Relaxed structures from a DFT study of Si on Ga's site at the Ga core of the 30° Shockley partial in GaAs (F-43m)

They can include metastable forms and reference structures, such as a clean host or a free molecule. Learned potentials proposed many of the starting structures, and made any amorphous part.

The defect in the dipole's cell (As288Ga287Si, charge +1), relaxed in r2SCAN:
576
Lattice="21.4436 -19.6645 0.9696 20.3312 19.6645 -0.8532 0 0 16.0337" pbc="T T T"
As 12.495 9.406 -0.363
Ga 28.723 10.221 -0.288
As 17.195 6.133 -0.186
As 24.148 6.124 -0.155
Ga 19.515 6.942 -0.154
Ga 26.451 6.94 -0.21
As 19.488 9.395 -0.166
As 26.425 9.389 -0.211
Ga 14.829 10.213 -0.236
Ga 21.804 10.207 -0.16
As 14.856 12.676 -0.209
Ga 24.115 13.477 -0.151
Ga 17.26 3.682 -0.12
Ga 24.213 3.673 -0.104
As 21.805 12.662 -0.124
Ga 17.189 13.486 -0.134
As 24.137 15.931 -0.076
Ga 22.028 0.4 0.042
As 17.253 15.943 -0.049
Ga 19.585 16.778 -0.02
As 12.97 -0.458 0.141
Ga 15.216 0.413 0.051
Ga 26.866 -2.857 0.233
Ga 12.989 -2.919 0.287
As 31.624 -3.592 0.387
Ga 10.731 -6.307 0.469
Ga 31.62 -6.082 0.494
As 10.758 -3.898 0.476
As 8.393 -7.01 0.595
Ga 6.101 -2.903 0.719
Ga 33.96 -2.831 0.869
As 6.139 -0.429 0.859
Ga 3.901 0.442 0.967
As 41.219 -0.423 1.099
Ga 38.934 0.419 1.158
As 4.22 2.884 1.204
As 34.119 -0.345 1.33
Ga 6.582 3.686 1.267
As 6.637 6.144 1.369
Ga 34.509 3.734 1.512
As 34.517 6.176 1.537
Ga 8.982 6.927 1.556
Ga 11.329 10.248 1.616
As 11.427 2.808 1.682
As 32.181 2.96 1.695
As 13.689 6.13 1.72
Ga 29.904 6.994 1.667
As 29.893 9.432 1.692
As 9.582 -0.623 1.764
Ga 13.743 3.673 1.796
Ga 27.665 3.69 1.844
As 27.617 6.14 1.787
Ga 16.017 6.945 1.803
As 16 9.402 1.782
As 22.96 9.39 1.841
Ga 18.326 10.213 1.836
Ga 25.269 10.203 1.802
As 25.263 12.653 1.834
As 18.432 2.857 1.908
As 25.376 2.858 1.906
Ga 20.743 3.672 1.917
As 20.678 6.124 1.859
Ga 22.989 6.938 1.85
As 18.34 12.669 1.873
Ga 20.66 13.487 1.892
As 23.223 -0.42 2.044
As 30.106 -0.367 1.955
Ga 25.52 0.407 2.002
As 20.709 15.943 1.976
Ga 23.026 16.774 1.958
As 16.279 -0.416 2.112
Ga 11.766 0.394 2.074
Ga 18.577 0.408 2.067
As 18.734 -16.784 2.209
Ga 21.049 -15.953 2.176
As 21.046 -3.686 2.189
Ga 16.411 -2.869 2.216
Ga 23.357 -2.871 2.19
As 21.11 -13.498 2.251
Ga 16.497 -12.677 2.313
Ga 23.431 -12.68 2.261
As 16.499 -10.226 2.335
As 23.455 -10.222 2.289
Ga 18.811 -9.408 2.29
Ga 25.781 -9.407 2.332
As 18.79 -6.955 2.273
As 25.778 -6.946 2.306
Ga 21.103 -6.139 2.257
As 14.118 -3.705 2.306
As 28.07 -3.654 2.285
Ga 30.405 -2.827 2.34
Ga 14.157 -6.159 2.351
Ga 28.107 -6.123 2.377
Ga 9.557 -3.012 2.407
Si 32.183 0.677 2.356
As 30.45 -10.26 2.483
Ga 11.877 -9.441 2.466
As 11.863 -7 2.495
As 32.795 -6.938 2.533
Ga 7.234 -6.203 2.614
As 7.251 -3.759 2.669
Ga 7.493 0.413 2.746
Ga 35.136 -6.153 2.751
As 35.19 -3.688 2.838
Ga 37.55 -2.892 2.933
As 2.829 -0.425 2.975
Ga 0.546 0.422 3.036
As 37.784 -0.436 3.14
Ga 35.52 0.394 3.277
As 7.796 2.826 3.26
As 35.631 2.87 3.474
Ga 10.17 3.585 3.608
As 10.164 6.071 3.593
Ga 33.381 6.991 3.563
As 12.495 9.404 3.648
Ga 31.056 3.849 3.71
As 31.052 6.258 3.671
Ga 12.493 6.928 3.698
Ga 28.736 10.221 3.717
As 14.927 2.853 3.844
As 28.821 2.874 3.842
As 17.189 6.126 3.824
Ga 26.458 6.952 3.799
As 19.489 9.394 3.843
As 26.431 9.401 3.796
Ga 14.826 10.22 3.773
Ga 21.806 10.211 3.849
As 14.846 12.685 3.802
As 21.915 2.854 3.931
Ga 17.252 3.672 3.892
Ga 24.213 3.674 3.906
As 24.156 6.126 3.852
Ga 19.51 6.939 3.856
As 21.816 12.667 3.884
Ga 17.18 13.488 3.88
Ga 24.13 13.487 3.856
As 24.181 15.946 3.93
As 26.639 -0.421 4.044
Ga 22.063 0.404 4.039
Ga 28.913 0.406 3.987
As 17.232 15.945 3.973
Ga 19.562 16.775 3.993
As 19.77 -0.418 4.061
Ga 15.058 0.409 4.086
As 22.185 -16.782 4.174
Ga 17.598 -15.953 4.234
Ga 24.515 -15.952 4.185
As 17.58 -3.691 4.216
As 24.536 -3.689 4.218
Ga 19.881 -2.869 4.184
As 12.733 -0.437 4.197
As 17.643 -13.499 4.3
As 24.585 -13.497 4.269
Ga 19.956 -12.678 4.264
Ga 26.918 -12.685 4.332
As 19.968 -10.223 4.292
Ga 22.286 -9.408 4.289
As 15.329 -6.965 4.34
As 22.27 -6.953 4.27
Ga 17.633 -6.142 4.279
Ga 24.591 -6.143 4.294
Ga 12.941 -2.886 4.299
Ga 26.852 -2.866 4.255
As 13.05 -10.241 4.436
As 26.952 -10.223 4.351
Ga 15.351 -9.412 4.35
As 29.3 -6.934 4.408
As 31.67 -3.595 4.409
Ga 29.285 -9.41 4.459
Ga 10.672 -6.143 4.487
Ga 31.632 -6.084 4.502
As 10.638 -3.664 4.5
As 8.385 -6.996 4.603
Ga 6.169 -2.904 4.722
As 6.413 -0.44 4.817
Ga 34.045 -2.86 4.854
Ga 4.088 0.416 4.938
Ga 32.266 0.656 4.868
As 41.146 -0.424 5.127
Ga 38.86 0.418 5.204
As 4.248 2.873 5.203
As 34.372 -0.437 5.269
Ga 6.597 3.676 5.261
As 6.647 6.137 5.365
Ga 34.519 3.768 5.49
As 34.537 6.202 5.547
As 32.235 2.977 5.627
Ga 8.987 6.928 5.558
Ga 11.328 10.25 5.625
As 11.385 2.784 5.714
As 13.677 6.113 5.733
Ga 29.901 7 5.708
As 29.892 9.436 5.711
Ga 13.723 3.649 5.814
Ga 27.654 3.694 5.835
As 27.613 6.144 5.797
Ga 16.008 6.936 5.812
As 15.996 9.396 5.788
As 22.959 9.388 5.849
Ga 18.324 10.208 5.843
Ga 25.267 10.198 5.813
As 25.257 12.647 5.849
As 30.251 -0.355 5.926
As 18.438 2.857 5.914
As 25.368 2.857 5.917
Ga 20.747 3.672 5.924
As 20.68 6.124 5.866
Ga 22.99 6.937 5.856
As 18.342 12.665 5.877
Ga 20.662 13.486 5.896
Ga 18.595 0.408 6.039
Ga 25.489 0.405 6.041
As 20.715 15.943 5.974
Ga 23.032 16.78 5.951
As 16.304 -0.422 6.059
As 23.2 -0.422 6.069
As 18.72 -16.785 6.225
Ga 21.038 -15.953 6.189
As 21.043 -3.686 6.203
Ga 16.412 -2.873 6.209
Ga 23.353 -2.872 6.202
As 21.103 -13.498 6.262
Ga 16.51 -12.661 6.32
Ga 23.424 -12.675 6.272
As 16.506 -10.214 6.348
As 23.452 -10.219 6.297
Ga 18.816 -9.402 6.302
Ga 25.779 -9.407 6.343
As 18.79 -6.951 6.287
As 25.778 -6.947 6.314
Ga 14.163 -6.162 6.345
Ga 21.102 -6.138 6.268
As 14.121 -3.71 6.284
As 28.078 -3.659 6.289
Ga 30.404 -2.795 6.32
Ga 11.626 0.383 6.272
Ga 11.877 -9.444 6.441
As 11.866 -7.004 6.436
Ga 28.107 -6.124 6.385
As 30.451 -10.26 6.489
As 32.791 -6.937 6.548
Ga 7.228 -6.216 6.633
Ga 9.524 -3.01 6.625
As 7.225 -3.776 6.715
Ga 35.131 -6.152 6.775
As 35.177 -3.691 6.881
As 2.866 -0.417 6.914
Ga 7.348 0.433 6.948
Ga 37.527 -2.878 6.958
Ga 0.577 0.422 6.992
As 37.691 -0.416 7.198
As 9.515 -0.616 7.255
Ga 35.401 0.457 7.341
As 7.757 2.852 7.288
As 35.6 2.909 7.484
Ga 10.148 3.602 7.631
As 10.154 6.082 7.605
Ga 33.373 7 7.57
Ga 31.079 3.723 7.678
As 31.074 6.174 7.672
Ga 12.488 6.932 7.707
As 12.494 9.406 7.656
Ga 28.723 10.22 7.729
As 28.809 2.887 7.834
As 17.195 6.134 7.832
Ga 26.452 6.94 7.811
As 26.425 9.389 7.806
Ga 14.829 10.214 7.782
As 14.855 12.676 7.81
Ga 29.003 0.448 7.906
As 14.948 2.852 7.851
As 21.911 2.851 7.942
Ga 17.26 3.683 7.897
Ga 24.212 3.672 7.918
As 24.149 6.123 7.863
Ga 19.515 6.943 7.864
As 19.487 9.396 7.852
Ga 21.804 10.208 7.858
As 21.804 12.663 7.894
Ga 17.187 13.488 7.884
Ga 24.114 13.478 7.866
As 24.136 15.932 7.942
As 26.707 -0.411 8.024
As 17.25 15.944 7.971
Ga 19.581 16.778 7.997
As 19.728 -0.416 8.079
Ga 15.216 0.413 8.069
Ga 22.029 0.4 8.057
As 22.193 -16.783 8.174
Ga 17.583 -15.952 8.248
Ga 24.523 -15.955 8.183
As 17.563 -3.685 8.227
As 24.543 -3.685 8.224
Ga 19.868 -2.867 8.193
As 12.971 -0.458 8.158
As 17.641 -13.497 8.311
As 24.588 -13.5 8.268
Ga 19.953 -12.679 8.275
Ga 26.923 -12.697 8.334
As 19.971 -10.224 8.301
Ga 22.287 -9.408 8.299
As 22.274 -6.953 8.278
Ga 17.622 -6.138 8.289
Ga 24.594 -6.14 8.301
Ga 12.989 -2.919 8.304
Ga 26.86 -2.859 8.253
As 13.03 -10.218 8.446
As 26.952 -10.232 8.357
Ga 15.34 -9.409 8.361
As 15.314 -6.958 8.351
As 29.295 -6.939 8.418
As 31.644 -3.588 8.411
Ga 29.284 -9.414 8.466
Ga 10.731 -6.306 8.486
Ga 31.622 -6.073 8.511
As 10.759 -3.898 8.493
As 8.394 -7.011 8.611
Ga 6.1 -2.904 8.738
Ga 34 -2.811 8.878
As 6.137 -0.429 8.877
Ga 3.898 0.442 8.985
As 41.215 -0.422 9.114
Ga 38.926 0.415 9.176
As 4.219 2.884 9.222
As 34.163 -0.368 9.299
Ga 6.581 3.685 9.285
As 6.636 6.143 9.386
Ga 34.488 3.755 9.525
As 34.529 6.194 9.553
Ga 8.981 6.927 9.573
Ga 11.327 10.251 9.633
As 11.427 2.808 9.699
As 32.192 2.993 9.688
As 13.689 6.13 9.737
Ga 29.908 6.992 9.685
As 29.894 9.431 9.708
As 9.582 -0.624 9.781
Ga 13.743 3.674 9.813
As 27.621 6.135 9.804
Ga 16.016 6.947 9.821
As 15.999 9.404 9.801
Ga 25.27 10.203 9.82
As 18.433 2.857 9.925
As 25.38 2.855 9.922
Ga 20.744 3.671 9.935
Ga 27.673 3.682 9.864
As 20.679 6.123 9.877
Ga 22.99 6.937 9.868
As 22.961 9.389 9.858
Ga 18.325 10.214 9.854
As 18.338 12.671 9.891
As 25.263 12.653 9.851
Ga 20.658 13.488 9.91
As 30.045 -0.41 9.96
Ga 25.521 0.404 10.018
As 20.706 15.944 9.995
Ga 23.023 16.775 9.976
As 16.282 -0.416 10.13
As 23.223 -0.421 10.06
Ga 11.766 0.394 10.092
Ga 18.581 0.409 10.085
As 18.728 -16.787 10.226
Ga 21.042 -15.956 10.193
As 21.045 -3.685 10.205
Ga 16.412 -2.868 10.233
Ga 23.356 -2.871 10.206
As 21.107 -13.502 10.268
Ga 16.501 -12.664 10.329
Ga 23.428 -12.684 10.278
As 23.45 -10.228 10.306
Ga 18.814 -9.403 10.307
Ga 25.775 -9.416 10.349
As 18.791 -6.952 10.29
As 25.767 -6.959 10.322
Ga 21.103 -6.138 10.273
As 14.119 -3.704 10.323
As 28.051 -3.681 10.299
Ga 30.369 -2.825 10.333
As 16.504 -10.217 10.352
Ga 14.158 -6.158 10.368
Ga 28.092 -6.139 10.393
Ga 9.557 -3.013 10.424
Ga 32.169 0.653 10.381
As 30.449 -10.26 10.5
Ga 11.877 -9.439 10.483
As 11.863 -6.998 10.512
As 32.793 -6.936 10.551
Ga 7.236 -6.206 10.632
As 7.252 -3.761 10.686
Ga 35.134 -6.152 10.773
Ga 7.492 0.413 10.763
As 35.189 -3.693 10.86
Ga 37.545 -2.89 10.954
As 2.824 -0.424 10.994
Ga 0.538 0.421 11.055
As 37.786 -0.436 11.165
Ga 35.509 0.372 11.262
As 7.796 2.826 11.277
As 35.616 2.859 11.477
Ga 10.17 3.585 11.625
As 10.163 6.071 11.61
Ga 33.379 6.995 11.576
Ga 31.078 3.849 11.698
As 31.052 6.261 11.694
Ga 12.492 6.93 11.715
As 12.494 9.406 11.665
Ga 28.74 10.215 11.737
As 17.189 6.126 11.841
Ga 26.463 6.95 11.813
As 26.432 9.399 11.813
Ga 14.825 10.222 11.794
As 14.844 12.688 11.825
As 14.927 2.853 11.861
As 21.918 2.853 11.948
As 28.839 2.862 11.852
Ga 17.252 3.671 11.909
Ga 24.217 3.671 11.921
As 24.159 6.124 11.869
Ga 19.51 6.939 11.873
As 19.489 9.394 11.859
Ga 21.806 10.211 11.866
As 21.816 12.667 11.9
Ga 17.177 13.489 11.899
Ga 24.13 13.487 11.873
As 24.18 15.946 11.946
Ga 28.907 0.383 11.979
As 17.229 15.946 11.993
Ga 19.559 16.776 12.014
As 19.774 -0.417 12.08
As 26.628 -0.424 12.067
Ga 15.059 0.409 12.103
Ga 22.07 0.403 12.059
As 22.181 -16.783 12.191
Ga 17.579 -15.959 12.248
Ga 24.512 -15.953 12.202
As 17.581 -3.689 12.234
As 24.53 -3.694 12.234
Ga 19.882 -2.868 12.201
As 12.734 -0.437 12.214
As 17.641 -13.502 12.315
As 24.583 -13.498 12.286
Ga 19.953 -12.681 12.281
Ga 26.916 -12.687 12.349
As 19.967 -10.225 12.308
Ga 22.283 -9.411 12.306
As 22.267 -6.956 12.287
Ga 17.634 -6.141 12.296
Ga 24.586 -6.147 12.31
Ga 12.942 -2.886 12.316
Ga 26.845 -2.869 12.264
As 26.95 -10.225 12.367
Ga 15.352 -9.409 12.367
As 15.33 -6.963 12.357
As 29.297 -6.936 12.423
As 31.657 -3.586 12.411
As 13.051 -10.238 12.454
Ga 29.284 -9.411 12.476
Ga 10.672 -6.144 12.504
Ga 31.626 -6.071 12.515
As 10.638 -3.665 12.517
As 8.387 -7 12.621
Ga 6.17 -2.904 12.738
As 6.412 -0.44 12.834
Ga 34.035 -2.851 12.869
Ga 32.251 0.646 12.861
Ga 4.086 0.416 12.955
As 41.139 -0.423 13.152
Ga 38.85 0.417 13.227
As 4.248 2.873 13.219
As 34.367 -0.434 13.288
Ga 6.597 3.676 13.278
As 6.647 6.138 13.382
Ga 34.509 3.763 13.494
As 32.232 2.968 13.641
As 34.537 6.198 13.558
Ga 8.987 6.928 13.575
Ga 11.328 10.253 13.641
As 11.385 2.784 13.73
As 13.677 6.113 13.749
Ga 29.907 6.991 13.73
As 29.894 9.43 13.735
Ga 13.723 3.649 13.831
Ga 27.663 3.69 13.832
As 27.616 6.141 13.813
Ga 16.008 6.935 13.829
As 15.997 9.395 13.805
Ga 25.268 10.198 13.828
As 30.243 -0.354 13.946
As 18.438 2.857 13.931
As 25.375 2.856 13.934
Ga 20.748 3.672 13.94
As 20.681 6.123 13.883
Ga 22.991 6.936 13.871
As 22.959 9.387 13.865
Ga 18.324 10.207 13.86
As 25.257 12.646 13.865
As 18.343 12.664 13.894
Ga 20.663 13.486 13.912
As 20.717 15.942 13.99
Ga 23.033 16.78 13.968
As 16.305 -0.422 14.076
As 23.207 -0.422 14.094
Ga 18.596 0.408 14.056
Ga 25.498 0.404 14.064
As 18.713 -16.786 14.239
Ga 21.032 -15.954 14.206
As 21.044 -3.686 14.222
Ga 16.413 -2.874 14.226
Ga 23.355 -2.872 14.22
As 21.101 -13.499 14.279
Ga 16.508 -12.662 14.333
Ga 23.422 -12.677 14.289
As 23.45 -10.221 14.314
Ga 18.815 -9.402 14.319
As 18.791 -6.951 14.305
As 25.775 -6.949 14.33
Ga 21.103 -6.138 14.286
As 14.121 -3.711 14.301
As 28.07 -3.664 14.3
Ga 30.388 -2.787 14.32
Ga 11.626 0.383 14.288
As 16.506 -10.215 14.364
Ga 25.777 -9.409 14.359
Ga 14.163 -6.163 14.363
Ga 28.103 -6.127 14.397
As 30.451 -10.259 14.506
Ga 11.878 -9.446 14.459
As 11.866 -7.006 14.454
As 32.789 -6.932 14.561
Ga 7.229 -6.217 14.649
Ga 9.524 -3.01 14.642
As 7.226 -3.776 14.731
Ga 35.126 -6.144 14.797
As 35.166 -3.676 14.902
As 2.867 -0.417 14.931
Ga 37.522 -2.877 14.979
Ga 0.579 0.422 15.009
Ga 7.349 0.433 14.964
As 37.678 -0.415 15.236
As 9.516 -0.617 15.271
Ga 35.382 0.465 15.337
As 7.758 2.852 15.305
As 35.596 2.91 15.493
Ga 10.148 3.602 15.647
As 10.155 6.082 15.621
Ga 33.374 6.993 15.582
Ga 31.078 3.703 15.668
As 31.08 6.159 15.704
Ga 12.488 6.931 15.723
Ga 29.018 0.462 15.9
As 14.948 2.851 15.867
As 28.804 2.895 15.851
As 21.911 2.851 15.959
As 19.727 -0.416 16.097
As 26.726 -0.408 16.058
As 22.193 -16.783 16.189
Ga 24.523 -15.955 16.199
As 17.563 -3.686 16.245
As 24.547 -3.682 16.243
Ga 19.868 -2.867 16.211
Ga 17.586 -15.954 16.265
As 17.638 -13.499 16.327
As 24.588 -13.499 16.285
Ga 19.953 -12.679 16.293
As 19.971 -10.224 16.318
Ga 22.288 -9.407 16.317
As 22.276 -6.952 16.296
Ga 17.621 -6.14 16.306
Ga 24.597 -6.138 16.319
Ga 26.923 -12.696 16.351
As 26.952 -10.23 16.374
Ga 15.339 -9.412 16.377
As 15.314 -6.961 16.369
As 29.293 -6.938 16.432
As 13.029 -10.224 16.464
Ga 29.284 -9.415 16.484
